Relaxed structures: amorphous As24Sb11.5Se64.5

A learned potential made each cell by melting and quenching, and set its density. DFT then relaxed only the atoms.

A cell of the glass (As19Sb9Se51), relaxed in r2SCAN-D3:
79
Lattice="13.3734 0 0 0 13.3734 0 0 0 13.3734" pbc="T T T"
Se 12.112 4.541 0.024
Se 7.323 12.428 0.294
Sb 8.577 1.31 0.36
Sb 5.957 7.086 0.452
Se 2.093 10.597 0.704
Se 4.3 5.064 0.795
As 9.863 9.95 0.764
Se 12.87 2.517 1.033
As 1.962 12.973 1.052
Se 9.485 7.903 1.953
Se 4.067 13.285 2.288
Sb 1.014 4.127 2.491
As 0.975 9.604 2.587
Se 2.399 7.683 2.705
As 11.946 11.697 2.829
Se 0.361 13.354 2.867
Sb 6.227 2.545 3.017
Se 12.352 5.702 3.067
Se 10.063 13.123 3.131
As 8.952 5.254 3.181
Se 6.559 5.113 3.433
Se 9.635 2.968 3.473
Se 5.433 9.729 3.658
Se 4.091 2.854 4.423
Sb 10.575 8.389 4.396
As 3.345 0.543 4.508
Se 2.076 10.68 4.468
As 3.505 8.737 4.638
Se 0.709 2.806 4.664
As 6.983 8.176 4.709
Se 7.999 2.021 4.887
Se 8.616 9.855 5.223
Se 11.999 11.29 5.232
Sb 12.258 4.536 5.404
Se 9.438 6.196 5.36
As 10.103 12.776 5.594
Se 5.196 13.225 5.89
Se 11.426 1.329 6.205
As 0.401 8.067 6.309
As 5.066 5.637 6.628
Se 0.883 5.773 6.606
Se 5.989 7.883 6.888
As 4.057 11.312 6.864
Se 11.648 8.47 7.47
Se 6.681 4.123 7.621
Se 2.324 12.556 7.989
Se 1.921 8.811 8.061
Se 7.342 10.529 8.383
As 0.654 10.828 8.373
Se 8.198 1.001 8.526
As 11.023 6.321 8.452
Se 10.675 11.834 8.491
Se 3.709 5.867 8.6
Sb 10.803 1.154 8.714
Se 5.164 11.177 8.993
Se 9.07 7.392 9.339
Se 4.285 1.937 9.389
As 8.554 12.224 9.617
Se 0.615 3.184 9.79
Sb 5.36 4.312 9.862
Se 10.098 3.847 10.214
Se 12.729 6.505 10.205
Se 0.91 1.028 10.63
Se 0.817 10.849 10.814
As 12.204 4.32 10.993
As 11.833 10.667 11.354
As 3.152 1.655 11.471
As 6.298 13.248 11.61
Se 4.76 8.129 11.715
Sb 9.559 7.043 11.879
Se 10.583 0.974 11.957
Se 3.911 12.801 12.029
Se 2.566 7.432 12.118
Se 6.673 2.187 12.165
Se 2.921 5.117 12.234
Se 8.378 9.337 12.323
Se 7.566 5.512 12.542
Se 11.739 12.544 12.943
Se 11.998 9.163 13.242

A cell of the glass (As19Sb9Se51), relaxed in r2SCAN-D3:
79
Lattice="13.3734 0 0 0 13.3734 0 0 0 13.3734" pbc="T T T"
Se 2.808 9.794 0.259
Sb 7.348 12.407 0.354
Se 7.943 1.535 0.602
As 3.628 7.625 0.585
Sb 3.967 0.961 0.845
As 11.683 5.595 0.955
Se 9.719 4.288 1.259
Se 5.653 4.1 1.618
Se 1.675 13.348 1.556
As 0.011 8.571 1.735
Se 11.396 0.665 1.833
Se 13.189 3.966 2.015
Se 5.424 12.701 2.195
As 6.732 9.623 2.322
Se 8.619 11.154 2.276
Se 3.859 2.969 2.63
Se 11.403 7.425 2.571
Sb 2.443 11.227 2.829
Se 3.828 7.098 2.99
Se 7.863 7.602 2.972
As 11.408 2.748 3.068
Se 13.293 10.547 3.147
Sb 7.386 4.422 3.551
Se 7.719 1.897 4.242
As 1.836 7.601 4.188
Se 13.064 1.688 4.659
As 9.983 12.66 4.828
Se 1.438 5.18 5.069
As 6.849 7.617 5.197
Se 10.58 10.343 5.181
Se 2.231 12.579 5.293
Se 5.517 4.756 5.372
Sb 5.036 2.132 5.563
Se 4.475 12.779 5.647
Se 6.758 9.976 5.718
Se 12.629 5.587 5.784
Se 2.973 8.594 6.003
Se 11.546 0.716 6.147
Se 12.704 7.894 6.245
Se 8.927 7.332 6.398
Se 8.439 12.808 6.693
Sb 8.547 2.072 6.843
Se 2.709 2.311 6.754
As 8.915 9.748 6.818
As 2.571 4.566 7.406
As 1.215 8.197 7.77
Se 6.175 2.083 7.899
Se 0.222 10.333 8.193
Se 0.522 3.919 8.39
Se 9.345 4.617 8.571
Sb 2.127 11.988 8.883
Sb 6.731 5.443 9.141
As 5.654 12.23 9.162
As 11.324 2.437 9.312
Se 4.078 10.34 9.285
Se 12.757 0.418 9.483
Se 9.077 6.885 9.63
Se 9.13 1.475 9.908
Sb 9.832 12.321 9.936
Se 7.492 11.007 10.089
Se 12.831 7.031 10.24
As 3.668 1.741 10.286
As 0.469 4.912 10.616
Se 5.613 7.376 10.713
Se 6.791 3.808 11.149
Se 5.213 0.123 11.231
Se 11.888 3.574 11.341
Se 4.451 3.846 11.278
Se 1.555 11.903 11.442
As 0.171 0.429 11.761
As 0.974 8.364 11.806
Se 1.899 2.169 11.89
Se 9.192 6.89 11.925
Se 10.294 12.331 12.519
As 6.778 6.915 12.702
Se 12.439 9.212 13
As 10.214 1.354 13.223
Se 1.631 6.441 13.181
Se 6.636 9.268 13.278

A cell of the glass (As19Sb9Se51), relaxed in r2SCAN-D3:
79
Lattice="13.3734 0 0 0 13.3734 0 0 0 13.3734" pbc="T T T"
Se 11.733 9.279 0.051
Se 7.992 9.886 0.132
Se 9.384 6.31 0.232
Se 2.943 2.604 0.587
Se 12.372 4.49 0.743
Se 4.307 12.357 0.939
Se 6.458 13.334 1.296
Se 6.481 6.409 1.498
Se 1.74 9.548 1.499
As 5.101 3.187 1.559
Se 9.315 2.456 1.831
Se 4.296 5.479 1.93
Se 12.802 0.961 2.027
As 11.001 6.03 1.973
Se 10.267 12.21 2.068
As 8.591 9.174 2.333
Sb 0.198 3.374 2.75
As 10.682 0.957 3.222
As 6.443 8.184 3.157
As 9.654 4.343 3.303
Se 2.597 8.386 3.334
As 8.368 11.494 3.316
Se 1.097 6.615 3.462
Sb 0.735 12.031 3.895
Se 12.12 9.417 4.013
Se 2.43 0.614 4.135
Se 11.657 3.736 4.501
Se 6.312 3.312 4.79
Se 7.795 7.081 4.827
Se 5.294 11.547 4.762
As 12.744 7.257 5.102
As 7.294 1.248 5.546
Se 12.206 12.836 5.509
Se 9.157 11.072 5.689
Se 5.43 9.639 6.031
As 11.591 10.552 6.046
Se 1.945 10.893 5.967
As 3.404 12.779 5.984
Se 4.328 6.221 6.267
As 1.57 4.46 6.614
Se 9.388 1.875 6.689
Sb 8.016 8.806 6.812
Se 0.572 7.91 6.959
Se 10.159 7.313 7.126
Sb 5.397 3.918 7.183
Se 3.081 2.673 7.257
Se 6.046 0.909 7.558
Se 12.934 3.983 7.842
As 2.614 6.22 7.981
As 3.985 11.337 8.483
Se 6.554 7.089 8.712
Sb 8.702 0.525 8.763
Se 9.064 9.885 9.315
Se 11.408 0.343 9.424
As 10.177 7.799 9.45
Se 3.236 9.194 9.413
Se 6.09 11.282 9.645
Se 2.52 12.918 9.624
Se 3.591 4.452 9.698
Se 13.203 10.193 9.799
Se 8.264 6.368 10.134
As 13.099 4.402 10.169
Se 8.199 2.64 10.263
Sb 5.559 8.869 10.544
Se 10.81 4.052 10.609
Se 0.475 6.575 10.681
As 1.607 11.224 11.095
Se 0.676 2.561 11.304
Se 4.263 6.018 11.369
As 6.299 1.806 11.511
Sb 11.491 11.201 11.459
Sb 11.559 1.677 11.606
As 9.724 8.465 12.527
Se 0.074 12.596 12.495
Se 7.504 13.327 12.606
Se 3.469 0.566 12.832
Sb 2.083 6.102 12.797
Se 2.814 8.591 13.003
Se 6.608 3.607 13.051

A cell of the glass (As19Sb9Se51), relaxed in r2SCAN-D3:
79
Lattice="13.3734 0 0 0 13.3734 0 0 0 13.3734" pbc="T T T"
Se 9.334 1.437 0.19
As 4.994 6.861 0.247
As 0.722 3.429 0.512
Sb 9.966 8.224 0.489
Se 3.355 11.504 1.036
Se 1.036 5.708 1.23
Se 12.096 12.666 1.344
Se 6.382 8.46 1.504
Se 11.999 2.932 1.594
Se 5.372 3.823 1.914
Se 6.821 0.005 2.061
Se 10.578 6.238 2.142
Sb 7.786 5.375 2.393
Se 0.539 0.343 2.457
Se 10.087 9.777 2.586
Sb 5.134 11.401 2.948
As 1.842 11.768 2.971
Se 2.158 3.004 3.091
Se 8.712 3.088 3.214
As 3.563 4.916 3.27
Sb 6.348 1.972 3.583
As 5.377 7.667 3.592
Se 13.191 8.565 3.559
As 10.886 7.936 3.938
Se 3.485 8.981 3.896
Se 3.475 12.908 4.306
Se 10.324 0.051 4.491
As 1.129 6.838 4.642
Se 7.151 8.709 4.901
Se 11.783 11.641 4.943
Sb 0.447 3.072 5.219
Se 12.608 5.423 5.258
Se 4.373 4.529 5.524
Se 0.289 12.648 5.959
Se 7.728 5.446 6.108
Se 9.388 0.548 6.585
Se 2.364 3.89 6.75
Se 1.793 7.976 6.696
Se 9.989 2.927 6.856
Sb 6.251 7.466 7.009
Se 11.518 8.637 7.363
Se 4.096 10.542 7.383
As 7.638 3.572 7.64
Se 2.682 0.507 7.716
As 0.274 11.152 7.876
Se 0.021 2.395 8.081
As 13.366 7.246 8.102
Se 5.824 11.948 8.085
Sb 9.914 6.754 8.221
Se 11.501 3.584 8.644
Se 8.002 8.423 8.643
Se 5.112 4.96 8.838
As 2.516 11.771 8.832
As 10.396 11.874 9.603
As 3.113 5.996 9.689
Se 12.723 12.47 9.702
Sb 2.992 2.102 9.803
Se 8.354 4.342 9.821
Se 9.5 0.742 9.894
Se 0.747 8.678 9.922
Se 6.684 11.144 10.119
Se 5.479 1.483 10.27
Se 4.252 8.104 10.302
Se 10.807 6.84 10.692
As 11.845 8.983 10.783
As 6.168 4.547 11.005
Se 2.172 0.597 11.747
Se 12.969 4.278 11.796
Se 3.188 4.946 11.816
As 6.78 6.813 11.898
Se 5.118 11.372 11.854
As 8.414 13.351 11.907
Se 9.976 11.489 11.986
As 0.933 6.177 12.263
Se 3.534 8.415 12.487
Sb 4.647 0.508 12.57
Se 8.239 5.225 13.15
Se 12.461 8.674 13.105
As 11.692 1.231 13.28

A cell of the glass (As19Sb9Se51), relaxed in r2SCAN-D3:
79
Lattice="13.3734 0 0 0 13.3734 0 0 0 13.3734" pbc="T T T"
As 8.188 3.256 0.121
Se 3.111 4.772 0.288
Se 10.061 0.298 0.75
As 6.835 8.97 0.919
Se 5.597 11.059 1.01
Sb 1.921 2.687 1.243
Sb 3.518 9.455 1.185
As 13.258 11.463 1.25
Se 8.126 5.333 1.362
Sb 10.625 5.981 1.585
Se 13.372 9.072 1.736
Se 13.276 4.027 2.225
Se 1.975 12.17 2.313
Se 9.856 8.292 2.456
Se 5.096 0.88 2.601
As 7.328 13.262 2.699
As 1.118 6.004 2.964
Sb 6.111 3.169 3.243
Se 6.521 8.188 3.214
Se 8.4 1.996 3.447
Se 12.031 12.269 3.421
Se 4.202 8.476 3.537
As 11.922 8.908 3.636
Se 12.675 6.717 4.402
As 0.772 12.393 4.438
Se 2.34 4.732 4.639
Se 7.05 11.944 4.718
Se 1.079 10.14 5.386
As 0.357 2.351 5.669
As 3.989 1.248 5.823
Se 5.464 3.153 5.815
As 7.992 5.623 5.913
Sb 9.255 12.639 5.865
Se 2.431 6.323 6.388
Se 6.001 6.943 6.382
Se 9.588 7.36 6.369
Se 4.792 9.886 6.628
Se 12.149 0.862 6.834
Se 12.917 4.313 6.815
As 12.474 10.476 6.782
Se 2.192 2.015 7.236
As 10.404 2.603 7.245
As 3.535 11.744 7.418
Se 8.459 1.165 7.515
Se 5.153 0.139 7.61
Sb 4.372 5.357 7.77
Se 12.499 8.316 7.902
Se 9.128 10.931 7.852
Se 8.082 4.585 8.072
Sb 5.796 8.701 8.778
Se 0.028 11.551 8.761
Sb 9.671 6.547 8.854
As 13.194 3.44 9.041
As 0.896 9.307 9.267
As 10.172 12.602 9.314
Se 3.82 7.268 9.53
Se 10.881 2.933 9.601
Se 3.447 11.207 9.795
Se 0.215 5.677 9.869
Se 7.977 8.086 10.071
As 5.373 2.363 10.259
Se 5.666 10.783 10.326
Se 3.079 2.903 10.387
Se 8.426 0.277 10.66
Sb 1.871 0.622 11.067
Se 10.729 11.185 11.211
Se 8.133 4.239 11.287
Se 5.809 4.409 11.473
Se 0.131 9.1 11.576
Se 5.581 0.441 11.784
As 13.217 5.175 12.217
Se 11.215 6.503 12.428
Se 1.481 10.879 12.377
As 8.964 12.196 12.478
Se 0.289 1.733 12.783
Se 3.578 0.363 12.998
Se 1.654 6.59 13.002
Se 5.067 7.815 13.19
Se 10.473 2.466 13.346

A cell of the glass (As19Sb9Se51), relaxed in r2SCAN-D3:
79
Lattice="13.3734 0 0 0 13.3734 0 0 0 13.3734" pbc="T T T"
Se 1.802 12.581 0.29
Se 8.698 5.732 0.403
Sb 6.62 7.159 0.916
Se 10.088 9.152 0.892
Se 7.829 9.566 0.952
Se 4.934 11.137 1.435
Se 12.042 3.492 1.628
As 2.55 10.673 1.61
As 6.911 0.492 1.918
Se 3.117 2.601 1.869
Sb 0.903 4.846 1.927
Se 8.202 2.49 1.955
Sb 10.395 0.873 2.498
Se 12.368 6.566 2.759
As 11.233 9.918 2.95
Se 12.286 11.967 2.868
As 0.025 8.658 2.98
Se 8.521 12.503 3.096
As 3.077 0.105 3.746
As 4.098 3.35 3.806
Se 5.839 4.91 3.761
Se 5.458 8.804 3.895
Se 9.617 5.039 3.974
Se 8.143 6.861 4.065
Se 0.955 1.116 4.463
Se 3.367 7.946 4.482
Sb 7.997 3.259 4.908
Se 4.759 1.353 4.987
Se 10.16 9.906 5.063
Se 2.967 11.512 5.173
Se 10.586 2.209 5.26
Se 2.449 4.297 5.274
Sb 5.502 11.052 5.275
Se 0.233 8.852 5.397
As 12.388 10.846 5.864
Sb 4.043 6.114 6.226
Se 0.619 0.333 6.658
As 10.097 0.383 6.67
Sb 8.072 7.08 6.742
Se 7.665 0.413 6.792
Se 10.705 7.042 6.89
Se 7.74 4.621 7.323
Se 5.448 9.992 7.648
Se 1.995 6.513 7.849
Se 0.906 2.08 8.139
Se 8.899 10.578 8.093
As 3.085 9.878 8.162
Se 12.968 10.379 8.211
Se 4.16 13.122 8.538
Se 10.224 1.541 8.826
Se 4.785 3.402 8.751
As 10.565 5.736 8.926
As 3.116 1.789 9.122
As 7.945 0.784 9.168
As 10.557 9.024 9.205
Se 3.116 7.841 9.438
As 11.65 12.019 9.573
Se 12.569 6.763 9.873
Se 8.028 11.856 9.869
Se 8.973 7.255 10.026
As 3.147 11.484 10.104
Se 0.115 12.878 10.833
As 4.062 4.261 11.095
Se 10.844 10.383 11.212
Se 5.111 10.708 11.191
Se 2.444 2.404 11.291
Se 11.179 3.631 11.379
Sb 7.515 5.069 11.576
Se 5.904 7.12 11.749
Sb 12.062 5.903 12.303
Se 5.66 3.376 12.555
Se 0.337 9.234 12.577
Se 1.203 5.337 12.755
As 4.974 12.511 12.79
As 12.366 2.197 12.941
As 13.098 11.62 12.902
Se 7.315 13.071 12.989
Se 10.645 0.562 13.161
Se 2.566 8.981 13.279
